Relaxed surfaces of NbZn3 (Pm-3m)

Miller indices refer to the conventional cell with roughly a = 3.9 Å. A slab's termination, or an adsorbate's site, needn't be the most stable one. Unless it was free, the lattice is the bulk crystal's, which may come from another functional.

A (100) slab with Zn6 beyond the crystal's formula (Nb2Zn12), relaxed in r2SCAN+rVV10:
14
Lattice="3.8869 0 0 0 3.8869 0 0 0 26.4408" pbc="T T F"
Zn 1.943 1.943 7.534
Zn 0 0 7.655
Zn 1.943 0 9.373
Zn 0 1.943 9.373
Nb 0 0 11.278
Zn 1.943 1.943 11.301
Zn 1.943 0 13.22
Zn 0 1.943 13.22
Zn 1.943 1.943 15.14
Nb 0 0 15.163
Zn 1.943 0 17.068
Zn 0 1.943 17.068
Zn 0 0 18.786
Zn 1.943 1.943 18.907

A (100) slab with Zn14 beyond the crystal's formula (Nb4Zn26), relaxed in r2SCAN+rVV10:
30
Lattice="3.8869 0 0 0 7.7739 0 0 0 30.3278" pbc="T T F"
Zn 0 5.847 8.086
Zn 1.943 4.358 8.588
Zn 1.943 6.757 9.276
Zn 1.943 2.069 9.381
Zn 0 0.465 9.709
Zn 1.943 4.32 11.227
Zn 0 6.107 11.215
Zn 0 2.45 11.286
Zn 1.943 0.359 11.406
Nb 0 0.365 13.227
Zn 1.943 2.336 13.206
Nb 0 4.267 13.244
Zn 1.943 6.193 13.215
Zn 1.943 0.38 15.164
Zn 0 2.316 15.164
Zn 1.943 4.259 15.164
Zn 0 6.203 15.164
Nb 0 0.365 17.1
Zn 1.943 2.336 17.122
Nb 0 4.267 17.083
Zn 1.943 6.193 17.112
Zn 1.943 0.359 18.922
Zn 0 2.45 19.041
Zn 1.943 4.32 19.101
Zn 0 6.107 19.112
Zn 0 0.465 20.619
Zn 1.943 2.069 20.947
Zn 1.943 6.757 21.052
Zn 1.943 4.358 21.74
Zn 0 5.847 22.242

A (100) slab with Zn10 beyond the crystal's formula (Nb4Zn22), relaxed in r2SCAN+rVV10:
26
Lattice="5.497 0 0 0 5.497 0 0 0 26.4408" pbc="T T F"
Zn 1.465 1.465 7.702
Zn 4.032 1.465 7.702
Zn 1.465 4.032 7.702
Zn 4.032 4.032 7.702
Nb 0 0 9.323
Zn 2.748 0 9.48
Zn 0 2.748 9.48
Zn 1.403 1.403 11.272
Zn 4.094 1.403 11.272
Zn 1.403 4.094 11.272
Zn 4.094 4.094 11.272
Nb 0 0 13.22
Zn 2.748 0 13.22
Zn 0 2.748 13.22
Nb 2.748 2.748 13.22
Zn 1.403 1.403 15.169
Zn 4.094 1.403 15.169
Zn 1.403 4.094 15.169
Zn 4.094 4.094 15.169
Zn 2.748 0 16.961
Zn 0 2.748 16.961
Nb 0 0 17.118
Zn 1.465 1.465 18.739
Zn 4.032 1.465 18.739
Zn 1.465 4.032 18.739
Zn 4.032 4.032 18.739

A (100) slab with Zn2 beyond the crystal's formula (Nb3Zn11), relaxed in r2SCAN+rVV10:
14
Lattice="3.8869 0 0 0 3.8869 0 0 0 26.4408" pbc="T T F"
Zn 1.943 0 7.53
Zn 0 1.943 7.53
Nb 0 0 9.313
Zn 1.943 1.943 9.398
Zn 1.943 0 11.283
Zn 0 1.943 11.283
Nb 0 0 13.22
Zn 1.943 1.943 13.22
Zn 1.943 0 15.158
Zn 0 1.943 15.158
Zn 1.943 1.943 17.043
Nb 0 0 17.128
Zn 1.943 0 18.911
Zn 0 1.943 18.911
